Relaxed point defects in MgPb2Se3 (P21/m)

Each is one defect in a periodic cell, named by the atoms that it adds and removes. Nearby atoms may have rearranged, and its site needn't be the most stable one. Unless it was free, the lattice is the bulk crystal's, which may come from another functional.

One Se vacancy (Mg8Pb16Se23, charge +2), relaxed in r2SCAN+rVV10:
47
Lattice="7.3265 -8.3367 -0.0271 -7.3265 -8.3367 0.0271 -7.2339 0 -10.2166" pbc="T T T"
Se -5.607 -3.098 -10.158
Se -5.629 -11.504 -10.131
Se -5.66 -7.297 -10.12
Pb -10.197 -7.287 -8.655
Pb -10.296 -11.473 -8.595
Pb -2.963 -11.449 -8.622
Mg -6.613 -9.385 -8.575
Pb -2.927 -7.288 -8.645
Mg -6.628 -5.203 -8.586
Mg -6.764 -13.318 -8.403
Mg -6.767 -1.272 -8.409
Se -0.327 -7.279 -7.179
Se -4.351 -13.529 -6.996
Se -7.754 -11.363 -6.957
Se -7.867 -7.303 -7.025
Se -4.392 -5.211 -6.954
Se -7.769 -3.227 -6.963
Se -4.431 -1.022 -7.045
Se -4.35 -9.361 -6.935
Pb 1.815 -7.277 -5.16
Pb -1.751 -5.239 -5.154
Pb -1.786 -13.586 -5.118
Pb -5.456 -11.427 -5.096
Pb -9.11 -9.367 -5.107
Pb -1.749 -9.394 -5.149
Pb -5.414 -7.275 -5.05
Pb -5.441 -3.108 -5.103
Se -2.979 -15.644 -3.306
Se -2.844 -7.303 -3.339
Se -2.87 -11.374 -3.177
Se 0.533 -9.377 -3.2
Se -6.853 -9.333 -3.204
Se -6.802 -5.25 -3.167
Se 0.517 -5.193 -3.222
Se -2.916 -3.239 -3.179
Mg -0.809 -15.622 -1.831
Mg -0.532 -7.29 -1.662
Mg -0.543 -3.093 -1.65
Mg -0.531 -11.486 -1.638
Pb -4.186 -9.399 -1.604
Pb 2.996 -9.371 -1.593
Pb -4.204 -5.206 -1.588
Pb 2.998 -5.216 -1.603
Se -1.445 -13.613 -0.087
Se -1.556 -9.389 -0.089
Se 5.931 -9.29 -0.117
Se -1.525 -5.194 -0.092

One Se vacancy (Mg8Pb16Se23, charge -2), loosely relaxed in r2SCAN+rVV10:
47
Lattice="7.3265 -8.3367 -0.0271 -7.3265 -8.3367 0.0271 -7.2339 0 -10.2166" pbc="T T T"
Se -5.71 -7.326 -10.195
Se -5.631 -3.127 -10.154
Se -5.77 -11.568 -10.096
Se -12.846 -7.268 -10.032
Pb -3.087 -11.433 -8.729
Pb -2.927 -7.322 -8.657
Mg -6.659 -9.344 -8.589
Mg -6.653 -5.268 -8.611
Mg -6.686 -1.089 -8.611
Mg -6.691 -13.514 -8.496
Pb -10.304 -11.456 -8.548
Pb -10.192 -7.28 -8.526
Se -0.463 -11.405 -7.133
Se -0.439 -7.291 -7.062
Se -4.289 -13.441 -7.025
Se -7.755 -11.499 -6.978
Se -7.715 -7.278 -7.011
Se -4.405 -9.378 -6.943
Se -4.395 -5.202 -6.94
Se -4.377 -1 -6.932
Pb -1.713 -9.373 -5.203
Pb -1.692 -5.275 -5.188
Pb -5.583 -3.076 -5.187
Pb -5.532 -11.467 -5.126
Pb -5.509 -7.279 -5.1
Pb -2.069 -13.702 -4.972
Pb -9.441 -9.244 -4.741
Pb 2.456 -7.321 -4.674
Se -2.884 -11.453 -3.276
Se -2.862 -7.311 -3.279
Se -2.814 -3.199 -3.27
Se -6.872 -9.329 -3.183
Se -6.894 -5.295 -3.162
Se 0.504 -5.234 -3.197
Se 0.395 -9.51 -3.138
Pb 3.258 -5.397 -1.98
Pb 3.128 -9.285 -1.942
Mg -0.587 -7.308 -1.662
Mg -0.602 -11.497 -1.634
Pb -4.304 -9.402 -1.577
Pb -4.336 -5.192 -1.599
Mg -0.533 -3.137 -1.644
Mg -0.304 -15.593 -1.493
Se 5.817 -9.237 -0.238
Se -1.629 -13.584 -0.119
Se -1.641 -9.397 -0.059
Se -1.601 -5.186 -0.102

One Se vacancy (Mg8Pb16Se23, charge +1, atomic moments summing to 0.4 μB), relaxed in r2SCAN+rVV10:
47
Lattice="7.3265 -8.3367 -0.0271 -7.3265 -8.3367 0.0271 -7.2339 0 -10.2166" pbc="T T T"
Se -5.646 -11.489 -10.123
Se -5.641 -7.295 -10.139
Se -5.617 -3.11 -10.149
Pb -10.303 -7.285 -8.743
Pb -10.288 -11.461 -8.606
Pb -2.946 -11.455 -8.625
Mg -6.641 -9.358 -8.558
Pb -2.919 -7.287 -8.649
Mg -6.65 -5.231 -8.563
Mg -6.745 -13.323 -8.409
Mg -6.752 -1.263 -8.424
Se -0.31 -7.276 -7.191
Se -4.441 -1.036 -7.057
Se -4.334 -13.527 -6.995
Se -0.445 -11.549 -6.99
Se -7.803 -7.306 -7.019
Se -4.37 -5.202 -6.959
Se -7.754 -11.376 -6.949
Se -4.346 -9.365 -6.946
Pb 1.832 -7.278 -5.171
Pb -1.796 -13.562 -5.096
Pb -5.446 -11.42 -5.085
Pb -9.114 -9.379 -5.084
Pb -1.765 -9.405 -5.122
Pb -5.487 -7.275 -5.111
Pb -1.77 -5.235 -5.135
Pb -5.418 -3.117 -5.084
Se -2.967 -15.644 -3.303
Se -2.824 -7.304 -3.294
Se -2.837 -11.402 -3.225
Se 0.548 -9.374 -3.207
Se -6.846 -9.34 -3.196
Se -6.788 -5.254 -3.153
Se 0.535 -5.191 -3.229
Se -2.902 -3.225 -3.229
Mg -0.782 -15.618 -1.832
Mg -0.539 -11.485 -1.65
Mg -0.538 -7.289 -1.664
Mg -0.554 -3.102 -1.667
Pb 3.015 -9.399 -1.599
Pb 3.016 -5.185 -1.618
Pb -4.253 -9.247 -1.506
Pb -4.241 -5.352 -1.51
Se -1.444 -13.618 -0.089
Se -1.562 -9.383 -0.09
Se 5.927 -9.292 -0.124
Se -1.528 -5.19 -0.1

One Se vacancy (Mg8Pb16Se23, charge -1, atomic moments summing to 0.4 μB), loosely relaxed in r2SCAN+rVV10:
47
Lattice="7.3265 -8.3367 -0.0271 -7.3265 -8.3367 0.0271 -7.2339 0 -10.2166" pbc="T T T"
Se -5.66 -11.473 -10.151
Se -5.697 -7.306 -10.177
Se -5.64 -3.14 -10.165
Se -12.862 -7.267 -10.039
Pb -3.015 -11.463 -8.652
Pb -10.285 -11.481 -8.583
Mg -6.654 -9.363 -8.582
Pb -2.926 -7.304 -8.635
Mg -6.654 -5.242 -8.601
Mg -6.691 -1.101 -8.598
Mg -6.657 -13.503 -8.525
Pb -10.197 -7.298 -8.546
Se -0.456 -11.471 -7.077
Se -7.729 -11.49 -7.014
Se -7.72 -7.289 -7.005
Se -0.435 -7.314 -7.027
Se -4.409 -1.051 -6.962
Se -4.335 -13.519 -6.922
Se -4.384 -9.375 -6.942
Se -4.386 -5.211 -6.944
Pb -1.754 -9.394 -5.182
Pb -1.715 -5.25 -5.181
Pb -5.542 -3.123 -5.153
Pb -5.539 -11.436 -5.1
Pb -5.497 -7.287 -5.086
Pb -1.986 -13.721 -4.944
Pb 2.132 -7.345 -4.913
Pb -9.427 -9.176 -4.841
Se -2.871 -11.476 -3.259
Se -2.857 -7.311 -3.288
Se -2.836 -3.152 -3.291
Se 0.451 -9.423 -3.195
Se -6.898 -9.306 -3.167
Se 0.508 -5.211 -3.209
Se -6.876 -5.276 -3.148
Pb 3.124 -9.23 -1.915
Pb 3.198 -5.406 -1.895
Mg -0.583 -7.297 -1.658
Mg -0.55 -3.121 -1.655
Mg -0.575 -11.481 -1.644
Pb -4.297 -9.405 -1.584
Pb -4.293 -5.192 -1.612
Mg -0.328 -15.609 -1.483
Se 5.76 -9.306 -0.184
Se -1.578 -13.574 -0.097
Se -1.613 -9.399 -0.08
Se -1.605 -5.2 -0.102

One Se vacancy (Mg8Pb16Se23, charge -3, atomic moments summing to 0.5 μB), loosely relaxed in r2SCAN+rVV10:
47
Lattice="7.3265 -8.3367 -0.0271 -7.3265 -8.3367 0.0271 -7.2339 0 -10.2166" pbc="T T T"
Se -5.756 -7.309 -10.172
Se -5.635 -3.128 -10.164
Se -5.827 -11.597 -10.1
Se -12.862 -7.264 -10.052
Pb -3.138 -11.414 -8.751
Pb -10.339 -11.452 -8.55
Mg -6.675 -9.387 -8.586
Pb -2.894 -7.33 -8.626
Mg -6.68 -5.23 -8.599
Mg -6.67 -1.069 -8.602
Mg -6.69 -13.555 -8.514
Pb -10.252 -7.272 -8.523
Se -0.474 -11.385 -7.156
Se -4.283 -13.42 -7.064
Se -0.439 -7.277 -7.058
Se -7.743 -11.537 -7.012
Se -7.726 -7.302 -7.013
Se -4.428 -5.208 -6.959
Se -4.381 -1.046 -7.008
Se -4.425 -9.379 -6.946
Pb -1.7 -5.248 -5.163
Pb -5.569 -3.015 -5.185
Pb -5.514 -11.527 -5.113
Pb -1.699 -9.407 -5.141
Pb -5.497 -7.28 -5.112
Pb -1.997 -13.729 -5.043
Pb -9.305 -9.23 -4.874
Pb 2.913 -7.32 -4.385
Se -2.915 -11.471 -3.282
Se -2.874 -7.312 -3.272
Se -2.868 -3.155 -3.28
Se -6.848 -9.324 -3.2
Se -6.879 -5.295 -3.189
Se 0.412 -5.144 -3.176
Se 0.387 -9.541 -3.111
Pb 3.149 -9.218 -1.882
Pb 3.135 -5.423 -1.849
Mg -0.593 -7.299 -1.681
Mg -0.572 -3.131 -1.662
Mg -0.644 -11.507 -1.65
Pb -4.29 -9.426 -1.591
Pb -4.34 -5.157 -1.616
Mg -0.331 -15.597 -1.542
Se -1.657 -13.628 -0.175
Se 5.856 -9.243 -0.246
Se -1.658 -9.395 -0.053
Se -1.626 -5.183 -0.086

One Mg vacancy (Mg7Pb16Se24, charge -2), relaxed in r2SCAN+rVV10:
47
Lattice="7.3265 -8.3367 -0.0271 -7.3265 -8.3367 0.0271 -7.2339 0 -10.2166" pbc="T T T"
Se -5.667 -7.288 -10.167
Se -5.647 -11.457 -10.148
Se -12.908 -7.292 -10.064
Se -5.642 -3.121 -10.14
Pb -2.887 -7.295 -8.692
Mg -6.656 -13.55 -8.58
Pb -10.225 -11.475 -8.609
Pb -2.905 -11.45 -8.637
Mg -6.652 -9.368 -8.568
Pb -10.388 -7.288 -8.581
Mg -6.652 -5.225 -8.567
Mg -6.655 -1.04 -8.585
Se -0.45 -7.291 -7.078
Se -7.712 -11.466 -7
Se -0.396 -11.466 -7.031
Se -7.696 -7.302 -6.988
Se -4.4 -13.579 -6.935
Se -4.374 -9.357 -6.949
Se -4.369 -5.211 -6.947
Se -4.386 -0.998 -6.937
Pb -1.764 -13.574 -5.12
Pb -9.102 -9.39 -5.091
Pb -1.755 -9.387 -5.128
Pb -5.505 -7.275 -5.073
Pb 1.9 -7.279 -5.101
Pb -1.755 -5.227 -5.129
Pb -5.474 -11.425 -5.047
Pb -5.484 -3.136 -5.043
Se -3.002 -15.633 -3.402
Se 0.533 -13.416 -3.294
Se -2.854 -11.462 -3.287
Se -6.792 -9.495 -3.257
Se -2.837 -7.297 -3.265
Se -2.847 -3.141 -3.272
Se 0.492 -9.372 -3.198
Se 0.493 -5.207 -3.201
Mg -0.576 -11.438 -1.65
Pb 3.111 -9.345 -1.656
Mg -0.57 -3.135 -1.653
Pb -4.367 -9.342 -1.61
Mg -0.581 -7.287 -1.647
Pb -4.367 -5.235 -1.6
Pb 3.108 -5.233 -1.647
Se -1.609 -13.442 -0.054
Se 5.716 -9.482 -0.073
Se -1.565 -9.37 -0.083
Se -1.567 -5.209 -0.084

One Mg vacancy (Mg7Pb16Se24, charge -3, atomic moments summing to 0.4 μB), relaxed in r2SCAN+rVV10:
47
Lattice="7.3265 -8.3367 -0.0271 -7.3265 -8.3367 0.0271 -7.2339 0 -10.2166" pbc="T T T"
Se -5.682 -11.443 -10.142
Se -5.755 -7.279 -10.141
Se -5.638 -3.122 -10.113
Se -12.883 -7.281 -10.042
Pb -2.894 -7.301 -8.769
Pb -2.91 -11.454 -8.665
Mg -6.645 -13.543 -8.585
Pb -10.227 -11.47 -8.598
Mg -6.658 -9.372 -8.569
Pb -10.386 -7.283 -8.564
Mg -6.663 -5.224 -8.561
Mg -6.646 -1.035 -8.584
Se -0.476 -7.287 -7.13
Se -7.67 -11.47 -7.007
Se -4.354 -9.347 -6.961
Se -7.676 -7.32 -6.981
Se -7.731 -3.147 -7.026
Se -4.39 -13.554 -6.934
Se -4.381 -5.226 -6.95
Se -4.428 -0.988 -6.945
Pb -1.758 -13.592 -5.129
Pb -9.109 -9.408 -5.106
Pb -1.735 -9.376 -5.126
Pb -5.501 -7.277 -5.059
Pb 1.86 -7.267 -5.128
Pb -1.755 -5.202 -5.139
Pb -5.489 -3.15 -5.054
Pb -5.455 -11.402 -5.036
Se -3.032 -15.646 -3.423
Se -2.833 -11.473 -3.291
Se -6.813 -9.491 -3.272
Se -2.812 -7.303 -3.261
Se -6.785 -5.08 -3.272
Se 0.521 -9.367 -3.18
Se 0.494 -5.193 -3.19
Se -2.849 -3.144 -3.249
Mg -0.575 -11.436 -1.653
Pb -4.361 -9.361 -1.614
Pb 3.12 -9.299 -1.595
Mg -0.593 -7.292 -1.647
Pb 3.131 -5.263 -1.621
Pb -4.359 -5.231 -1.598
Mg -0.558 -3.147 -1.643
Se 5.764 -9.509 -0.058
Se -1.601 -9.375 -0.085
Se -1.572 -5.228 -0.075
Se -1.591 -13.423 -0.046

One Pb vacancy (Mg8Pb15Se24, charge -2), relaxed in r2SCAN+rVV10:
47
Lattice="7.3265 -8.3367 -0.0271 -7.3265 -8.3367 0.0271 -7.2339 0 -10.2166" pbc="T T T"
Se -5.7 -7.293 -10.168
Se -5.639 -11.464 -10.136
Se -12.972 -7.304 -10.139
Se -5.654 -3.118 -10.147
Pb -3.016 -11.518 -8.565
Mg -6.654 -9.375 -8.574
Pb -2.836 -7.306 -8.599
Mg -6.648 -5.221 -8.577
Mg -6.661 -13.564 -8.548
Pb -10.344 -11.414 -8.548
Pb -10.342 -7.298 -8.544
Mg -6.653 -1.04 -8.548
Se -4.397 -13.57 -6.96
Se -7.744 -11.462 -7.021
Se -7.733 -7.303 -7.01
Se -0.399 -7.299 -7.036
Se -7.725 -3.134 -7.014
Se -4.386 -9.367 -6.937
Se -4.392 -5.213 -6.944
Se -4.34 -1.018 -6.932
Pb -1.854 -13.608 -5.133
Pb -5.477 -11.541 -5.095
Pb -9.161 -9.365 -5.106
Pb -1.652 -9.355 -5.141
Pb -5.471 -7.279 -5.096
Pb -1.664 -5.27 -5.143
Pb -5.468 -3.04 -5.094
Se -2.877 -11.478 -3.305
Se -2.842 -7.303 -3.284
Se -2.867 -3.129 -3.287
Se -2.809 -15.635 -3.249
Se -6.798 -9.384 -3.214
Se 0.501 -9.418 -3.179
Se -6.812 -5.197 -3.226
Se 0.483 -5.16 -3.19
Mg -0.6 -15.642 -1.68
Mg -0.562 -11.431 -1.675
Pb 3.037 -9.343 -1.68
Mg -0.557 -7.286 -1.674
Pb 3.036 -5.253 -1.68
Mg -0.567 -3.16 -1.679
Pb -4.29 -9.394 -1.624
Pb -4.292 -5.199 -1.623
Se -1.542 -13.547 -0.112
Se -1.599 -9.391 -0.074
Se 5.789 -9.386 -0.13
Se -1.596 -5.201 -0.067

One interstitial Se atom (Mg8Pb16Se25, charge -2), relaxed in r2SCAN+rVV10:
49
Lattice="7.3265 -8.3367 -0.0271 -7.3265 -8.3367 0.0271 -7.2339 0 -10.2166" pbc="T T T"
Se -5.752 -11.533 -10.117
Se -5.771 -7.253 -10.093
Se -12.919 -7.231 -10.095
Se -5.63 -3.191 -10.096
Mg -6.587 -1.027 -9.153
Mg -6.71 -13.463 -8.584
Pb -2.98 -11.523 -8.626
Pb -10.188 -7.301 -8.564
Pb -2.978 -7.217 -8.599
Pb -10.175 -11.45 -8.541
Mg -6.624 -9.376 -8.535
Mg -6.712 -5.267 -8.545
Se -4.464 -13.568 -6.994
Se -7.633 -11.337 -6.955
Se -4.332 -9.368 -6.954
Se -7.658 -7.385 -6.954
Se -0.749 -6.603 -6.984
Se -4.475 -5.152 -6.957
Se -8.111 -3.745 -6.868
Se -11.007 -9.37 -6.73
Se 0.575 -9.342 -6.735
Pb -1.787 -9.498 -5.188
Pb 1.773 -7.319 -5.232
Pb -5.55 -3.018 -5.18
Pb -1.898 -13.822 -5.06
Pb -5.422 -7.247 -5.063
Pb -1.9 -5.013 -5.054
Pb -5.422 -11.486 -5.045
Pb -8.872 -9.394 -4.977
Se -2.807 -7.283 -3.27
Se -2.845 -11.563 -3.226
Se -6.867 -5.301 -3.196
Se 0.442 -5.13 -3.224
Se 0.449 -9.395 -3.095
Se 4.385 -7.477 -3.092
Se -2.914 -2.973 -3.076
Se -6.606 -9.381 -3.032
Mg -0.575 -11.491 -1.66
Mg -0.57 -7.279 -1.658
Pb -4.254 -5.157 -1.66
Mg -0.574 -15.636 -1.644
Pb -4.138 -9.39 -1.599
Pb 3.04 -5.296 -1.641
Mg -0.568 -3.118 -1.637
Pb 2.947 -9.388 -1.523
Se -1.626 -13.552 -0.161
Se 5.716 -9.364 -0.097
Se -1.574 -5.189 -0.133
Se -1.527 -9.384 -0.014

One interstitial Se atom (Mg8Pb16Se25, charge -1, atomic moments summing to 0.6 μB), relaxed in r2SCAN+rVV10:
49
Lattice="7.3265 -8.3367 -0.0271 -7.3265 -8.3367 0.0271 -7.2339 0 -10.2166" pbc="T T T"
Se -5.686 -11.488 -10.109
Se -5.717 -7.3 -10.062
Se -12.928 -7.237 -10.109
Se -5.627 -3.211 -10.103
Mg -6.595 -1.049 -9.196
Mg -6.614 -13.443 -8.63
Pb -10.184 -11.474 -8.551
Pb -2.924 -11.493 -8.6
Pb -10.202 -7.304 -8.575
Pb -2.944 -7.251 -8.574
Mg -6.632 -9.39 -8.521
Mg -6.665 -5.296 -8.544
Se -4.393 -13.559 -6.957
Se -7.66 -11.374 -6.955
Se -7.689 -7.382 -6.954
Se -0.615 -6.567 -6.995
Se -4.343 -9.376 -6.914
Se -4.416 -5.178 -6.916
Se -7.955 -3.684 -6.882
Se -11.165 -9.387 -6.78
Se 0.259 -9.168 -6.812
Pb 1.821 -7.33 -5.194
Pb -5.583 -2.975 -5.199
Pb -1.833 -13.765 -5.075
Pb -8.934 -9.404 -5.052
Pb -5.453 -11.495 -5.038
Pb -1.931 -9.515 -5.01
Pb -5.449 -7.251 -5.05
Pb -1.879 -5.044 -5.009
Se -2.861 -11.602 -3.17
Se -2.829 -7.282 -3.246
Se -6.818 -5.234 -3.188
Se 0.472 -5.182 -3.206
Se -2.965 -3.016 -3.16
Se -2.931 -15.772 -3.149
Se -6.663 -9.395 -3.06
Se 0.44 -9.392 -3.109
Mg -0.565 -15.62 -1.673
Mg -0.573 -3.139 -1.662
Mg -0.56 -11.487 -1.631
Pb -4.18 -9.41 -1.582
Pb 2.965 -9.375 -1.585
Mg -0.561 -7.292 -1.627
Pb 3.053 -5.318 -1.61
Pb -4.253 -5.156 -1.629
Se 5.697 -9.373 -0.16
Se -1.593 -13.569 -0.142
Se -1.557 -5.194 -0.116
Se -1.529 -9.39 -0.021

One interstitial Mg atom (Mg9Pb16Se24, charge +2), loosely relaxed in r2SCAN+rVV10:
49
Lattice="7.3265 -8.3367 -0.0271 -7.3265 -8.3367 0.0271 -7.2339 0 -10.2166" pbc="T T T"
Se -5.628 -11.458 -10.152
Se -5.676 -7.312 -10.167
Se -5.691 -3.127 -10.201
Se -12.993 -7.273 -10.148
Pb -9.832 -11.472 -8.717
Mg 0.472 -9.074 -8.67
Mg -6.587 -13.55 -8.56
Pb -3.001 -11.465 -8.61
Mg -6.589 -9.377 -8.559
Pb -10.317 -7.322 -8.593
Pb -2.986 -7.271 -8.62
Mg -6.873 -5.509 -8.641
Mg -5.298 -3.123 -7.743
Se -7.641 -11.463 -7.01
Se -7.78 -7.377 -6.991
Se -0.46 -7.216 -7.018
Se -7.717 -3.143 -7.019
Se -4.353 -13.564 -6.938
Se -4.343 -9.347 -6.934
Se -4.377 -5.254 -6.887
Se -4.408 -0.97 -6.896
Pb -1.789 -13.599 -5.142
Pb -9.102 -9.437 -5.089
Pb -1.778 -9.368 -5.142
Pb -5.508 -7.319 -5.055
Pb 1.812 -7.234 -5.08
Pb -1.778 -5.187 -5.107
Pb -5.375 -11.451 -5.046
Pb -5.513 -3.121 -4.676
Se -2.846 -15.642 -3.298
Se -2.854 -11.474 -3.287
Se -2.844 -7.303 -3.3
Se -6.824 -9.407 -3.181
Se 0.485 -9.365 -3.199
Se -6.847 -5.213 -3.185
Se 0.507 -5.164 -3.195
Se -2.889 -3.13 -3.24
Mg -0.583 -15.71 -1.693
Mg -0.564 -11.458 -1.672
Mg -0.578 -7.216 -1.689
Pb -4.253 -9.377 -1.613
Pb 3.029 -9.351 -1.613
Pb -4.297 -5.229 -1.593
Pb 3.072 -5.218 -1.634
Mg -0.614 -3.122 -1.631
Se -1.517 -13.537 -0.102
Se -1.538 -9.391 -0.097
Se 5.695 -9.364 -0.132
Se -1.641 -5.23 -0.111

One interstitial Pb atom (Mg8Pb17Se24, charge +4), loosely relaxed in r2SCAN+rVV10:
49
Lattice="7.3265 -8.3367 -0.0271 -7.3265 -8.3367 0.0271 -7.2339 0 -10.2166" pbc="T T T"
Se -5.85 -3.159 -10.17
Se -12.976 -7.379 -10.138
Se -5.742 -11.319 -10.005
Pb -8.259 -10.836 -8.943
Pb -2.765 -7.21 -8.673
Pb -2.848 -11.469 -8.619
Pb -10.295 -7.335 -8.638
Mg -6.798 -5.354 -8.57
Mg -6.501 -13.728 -8.471
Mg -5.911 -8.915 -8.527
Mg -6.752 -1.02 -8.544
Pb -3.748 -3.242 -8.447
Se -7.662 -7.563 -7.094
Se -4.266 -13.555 -6.957
Se -0.372 -7.291 -7.035
Se -7.734 -3.17 -7.025
Se -4.489 -5.326 -6.89
Se -4.51 -1.026 -6.922
Se -4.099 -9.307 -6.836
Se -7.626 -11.845 -6.517
Pb -1.718 -13.624 -5.201
Pb -9.159 -9.51 -5.143
Pb -1.6 -9.404 -5.13
Pb 1.884 -7.198 -5.078
Pb -1.932 -5.426 -5.07
Pb -5.249 -11.38 -5.05
Pb -5.506 -7.368 -4.967
Pb -5.511 -3.118 -4.978
Se -2.735 -11.523 -3.405
Se -2.861 -15.631 -3.252
Se -6.939 -9.398 -3.289
Se 0.52 -5.162 -3.265
Se -2.926 -3.204 -3.31
Se 0.62 -9.359 -3.215
Se -6.803 -5.285 -3.197
Se -2.961 -7.414 -3.144
Mg -0.479 -11.47 -1.926
Mg -0.737 -3.176 -1.753
Mg -0.549 -15.649 -1.708
Pb -4.513 -9.46 -1.653
Pb 3.154 -9.346 -1.679
Mg -0.431 -7.12 -1.717
Pb 3.121 -5.145 -1.727
Pb -4.275 -5.29 -1.558
Se -1.843 -9.11 -0.653
Se -1.49 -13.373 -0.068
Se 5.785 -9.33 -0.144
Se 1.686 -7.14 -0.053
Se -1.621 -5.23 -0.106

One interstitial Pb atom (Mg8Pb17Se24, charge +2), loosely relaxed in r2SCAN+rVV10:
49
Lattice="7.3265 -8.3367 -0.0271 -7.3265 -8.3367 0.0271 -7.2339 0 -10.2166" pbc="T T T"
Se -5.661 -11.455 -10.178
Se -5.639 -3.135 -10.193
Se -13.009 -7.308 -10.077
Se -5.691 -7.29 -10.112
Pb -10.216 -11.462 -9.018
Pb -3.022 -11.457 -8.666
Mg -6.636 -13.567 -8.558
Mg -6.625 -9.359 -8.57
Pb -10.301 -7.285 -8.586
Pb -2.967 -7.293 -8.618
Mg -6.683 -5.184 -8.621
Mg -6.705 -1.069 -8.614
Se -7.581 -11.452 -7.136
Se -0.487 -11.47 -7.066
Se -4.509 -0.979 -7.103
Se -7.722 -7.271 -6.978
Se -0.423 -7.305 -7.002
Se -4.504 -5.254 -7.027
Se -4.371 -13.547 -6.928
Se -4.347 -9.345 -6.937
Pb -2.939 -3.069 -5.933
Pb 1.936 -7.356 -5.153
Pb -1.862 -13.508 -5.143
Pb -5.462 -11.445 -5.128
Pb -1.858 -9.439 -5.15
Pb -5.374 -7.206 -5.101
Pb -8.787 -8.967 -4.995
Pb -1.526 -5.602 -4.971
Pb -5.923 -3.135 -4.939
Se -2.825 -15.626 -3.257
Se -2.868 -11.473 -3.23
Se 0.469 -9.37 -3.215
Se -2.818 -7.34 -3.23
Se -6.853 -5.212 -3.199
Se 0.571 -5.225 -3.19
Se -6.796 -9.361 -3.126
Se -2.871 -3.185 -3.064
Mg -0.561 -11.455 -1.684
Mg -0.566 -15.692 -1.59
Pb 3.024 -9.415 -1.633
Pb -4.275 -9.342 -1.588
Mg -0.55 -7.229 -1.599
Pb 3.07 -5.262 -1.631
Pb -4.311 -5.201 -1.569
Mg -0.604 -3.137 -1.64
Se -1.537 -13.551 -0.114
Se -1.573 -9.367 -0.097
Se 5.745 -9.391 -0.088
Se -1.579 -5.2 -0.07

One interstitial Pb atom (Mg8Pb17Se24, charge +3, atomic moments summing to 0.7 μB), relaxed in r2SCAN+rVV10:
49
Lattice="7.3265 -8.3367 -0.0271 -7.3265 -8.3367 0.0271 -7.2339 0 -10.2166" pbc="T T T"
Se -12.988 -7.366 -10.152
Se -5.841 -3.169 -10.142
Se -5.696 -11.321 -10.037
Pb -8.195 -10.75 -8.909
Pb -10.291 -7.341 -8.669
Pb -2.756 -7.204 -8.658
Pb -2.855 -11.465 -8.611
Mg -6.79 -5.335 -8.577
Mg -6.523 -13.727 -8.469
Mg -5.883 -8.896 -8.528
Pb -3.694 -3.248 -8.452
Mg -6.738 -1.025 -8.548
Se -7.682 -7.562 -7.14
Se -4.271 -13.556 -6.962
Se -0.37 -7.317 -7.026
Se -7.744 -3.173 -7.007
Se -4.502 -5.329 -6.896
Se -4.512 -1.017 -6.933
Se -4.104 -9.328 -6.826
Se -7.664 -11.894 -6.497
Pb -1.71 -13.62 -5.2
Pb -9.151 -9.51 -5.151
Pb -1.614 -9.406 -5.103
Pb 1.888 -7.203 -5.075
Pb -1.937 -5.418 -5.062
Pb -5.286 -11.425 -5.049
Pb -5.529 -7.389 -4.973
Pb -5.506 -3.115 -5.002
Se -2.717 -11.54 -3.398
Se -2.852 -15.633 -3.263
Se -6.972 -9.411 -3.276
Se -2.925 -3.196 -3.305
Se 0.63 -9.357 -3.222
Se -3.016 -7.388 -3.198
Se -6.798 -5.268 -3.193
Se 0.526 -5.185 -3.224
Mg -0.482 -11.468 -1.912
Mg -0.555 -15.638 -1.701
Pb -4.501 -9.457 -1.674
Pb 3.156 -9.346 -1.677
Mg -0.456 -7.139 -1.719
Pb 3.13 -5.147 -1.713
Mg -0.724 -3.169 -1.748
Pb -4.281 -5.279 -1.572
Se -1.857 -9.104 -0.676
Se 5.778 -9.334 -0.136
Se 1.679 -7.142 -0.059
Se -1.616 -5.224 -0.106
Se -1.478 -13.355 -0.028

One interstitial Pb atom (Mg8Pb17Se24, charge +1, atomic moments summing to 0.6 μB), relaxed in r2SCAN+rVV10:
49
Lattice="7.3265 -8.3367 -0.0271 -7.3265 -8.3367 0.0271 -7.2339 0 -10.2166" pbc="T T T"
Se -5.599 -11.446 -10.183
Se -5.913 -3.068 -10.157
Se -12.952 -7.3 -10.098
Se -5.705 -7.289 -10.102
Pb -10.366 -11.594 -9.497
Pb -2.987 -11.466 -8.618
Pb -2.958 -7.264 -8.611
Mg -6.751 -5.2 -8.59
Mg -6.784 -1.026 -8.595
Mg -6.562 -13.592 -8.52
Mg -6.589 -9.359 -8.53
Pb -10.285 -7.335 -8.548
Se -7.336 -11.482 -7.073
Se -0.483 -11.479 -7
Se -0.457 -7.286 -6.969
Se -4.592 -5.285 -6.985
Se -4.66 -0.901 -7.016
Se -4.317 -13.569 -6.908
Se -4.296 -9.334 -6.916
Se -7.739 -7.308 -6.94
Pb -2.822 -3.022 -6.606
Pb -1.784 -13.514 -5.126
Pb -5.363 -11.445 -5.071
Pb -1.796 -9.436 -5.123
Pb -5.443 -7.257 -5.078
Pb 1.857 -7.294 -5.092
Pb -8.948 -9.114 -4.865
Pb -1.64 -5.438 -4.916
Pb -5.706 -3.125 -4.948
Se -2.863 -15.574 -3.209
Se 0.499 -9.358 -3.198
Se -2.819 -7.351 -3.212
Se -6.82 -5.225 -3.196
Se -2.896 -3.134 -3.213
Se -2.785 -11.48 -3.145
Se -6.812 -9.39 -3.113
Se 0.524 -5.172 -3.138
Mg -0.482 -11.472 -1.675
Mg -0.537 -15.685 -1.614
Pb 3.022 -9.392 -1.601
Pb -4.322 -9.344 -1.579
Mg -0.562 -7.275 -1.603
Pb -4.279 -5.178 -1.576
Pb 3.032 -5.236 -1.639
Mg -0.708 -3.136 -1.646
Se -1.353 -13.644 -0.075
Se 5.683 -9.348 -0.094
Se -1.649 -5.251 -0.06
Se -1.497 -9.381 -0.049
